Relaxed structures: Fm-3m NdSb(100) on Fm-3m LaS(100)

4 cells of NdSb(100) on 5 of LaS(100), with [01-1] along [01-3]; the film is strained by +2.7% and +2.7% in the plane and −0.5% along its normal. The learned potential PET-MAD placed the film on the substrate, for up to three pairs of terminations. DFT then relaxed up to 6 Å on each side of the interface, with the rest of the substrate held and the rest of the film rigid, and the same atoms of each slab alone.

The interface (20 La, 16 Nd, 20 S and 16 Sb atoms), relaxed in r2SCAN+rVV10:
72
Lattice="4.1477 8.2953 0 -8.2953 4.1477 0 0 0 35.84" pbc="T T F"
S -0.001 0.006 6.936
S -4.149 4.153 6.936
S -0.001 4.153 6.936
S -4.149 8.301 6.936
S -0.001 8.301 6.936
La -2.076 2.08 7.183
La -6.224 6.227 7.183
La -2.076 6.227 7.183
La 2.072 6.227 7.183
La -2.076 10.375 7.183
La 0 0.004 9.981
S -2.076 2.078 9.989
La -4.148 4.152 9.981
La 0 4.152 9.981
S -6.223 6.226 9.989
S -2.076 6.226 9.989
S 2.072 6.226 9.989
La -4.148 8.3 9.981
La 0 8.3 9.981
S -2.076 10.374 9.989
La 2.074 6.222 12.815
La -2.082 2.057 12.939
La -6.214 6.24 12.944
La -2.057 6.213 12.942
La -2.093 10.377 12.941
S -4.149 4.148 12.957
S -0.007 4.141 12.963
S -8.289 4.155 12.961
S -4.141 8.289 12.963
S -0.007 8.302 12.962
S 2.074 6.222 15.575
La -0.087 0.111 15.928
S -2.2 2.03 15.89
La 0.091 4.037 15.932
S -2.035 6.091 15.896
S -6.095 6.26 15.903
La -0.112 8.201 15.93
La -4.04 8.381 15.931
S -2.117 10.491 15.895
La -4.149 4.143 15.966
Sb -0.017 2.054 18.953
Sb 2.054 6.199 18.958
Sb -2.089 8.279 18.953
Sb -4.162 4.126 19.173
Nd -5.298 7.158 19.248
Nd -1.132 5.263 19.254
Nd 1.116 9.389 19.26
Nd -3.049 11.293 19.255
Nd -0.016 2.052 22.283
Nd -4.165 4.127 22.325
Sb -1.049 5.167 22.306
Nd 2.056 6.197 22.273
Sb -5.205 7.242 22.304
Nd -2.092 8.273 22.283
Sb 1.024 9.304 22.308
Sb -3.134 11.38 22.306
Sb -0.021 2.05 25.439
Sb -4.169 4.124 25.439
Sb 2.053 6.198 25.439
Sb -2.095 8.272 25.439
Nd -1.049 5.16 25.467
Nd -5.197 7.234 25.467
Nd 1.024 9.308 25.467
Nd -3.123 11.382 25.467
Nd -0.016 2.052 28.596
Nd -4.164 4.126 28.596
Nd 2.058 6.2 28.596
Nd -2.09 8.274 28.596
Sb -1.057 5.163 28.755
Sb -5.204 7.237 28.755
Sb 1.017 9.31 28.755
Sb -3.13 11.384 28.755

The strained slab of Fm-3m NdSb(100) alone (16 Nd and 16 Sb atoms), relaxed in r2SCAN+rVV10:
32
Lattice="4.1477 8.2953 0 -8.2953 4.1477 0 0 0 23.04" pbc="T T F"
Sb -0.019 2.042 6.739
Sb -4.167 4.116 6.739
Sb 2.055 6.19 6.739
Sb -2.093 8.264 6.739
Nd -1.055 5.153 6.913
Nd -5.203 7.227 6.913
Nd 1.019 9.301 6.913
Nd -3.129 11.374 6.913
Nd -0.017 2.039 9.949
Nd -4.165 4.112 9.949
Nd 2.056 6.186 9.949
Nd -2.091 8.26 9.949
Sb -1.055 5.15 9.999
Sb -5.203 7.224 9.999
Sb 1.019 9.297 9.999
Sb -3.129 11.371 9.999
Sb -0.021 2.034 13.134
Sb -4.169 4.108 13.134
Sb 2.053 6.182 13.134
Sb -2.095 8.256 13.134
Nd -1.049 5.144 13.162
Nd -5.197 7.218 13.162
Nd 1.024 9.292 13.162
Nd -3.123 11.366 13.162
Nd -0.016 2.036 16.291
Nd -4.164 4.11 16.291
Nd 2.058 6.184 16.291
Nd -2.09 8.257 16.291
Sb -1.056 5.146 16.449
Sb -5.204 7.22 16.449
Sb 1.017 9.294 16.449
Sb -3.13 11.368 16.449
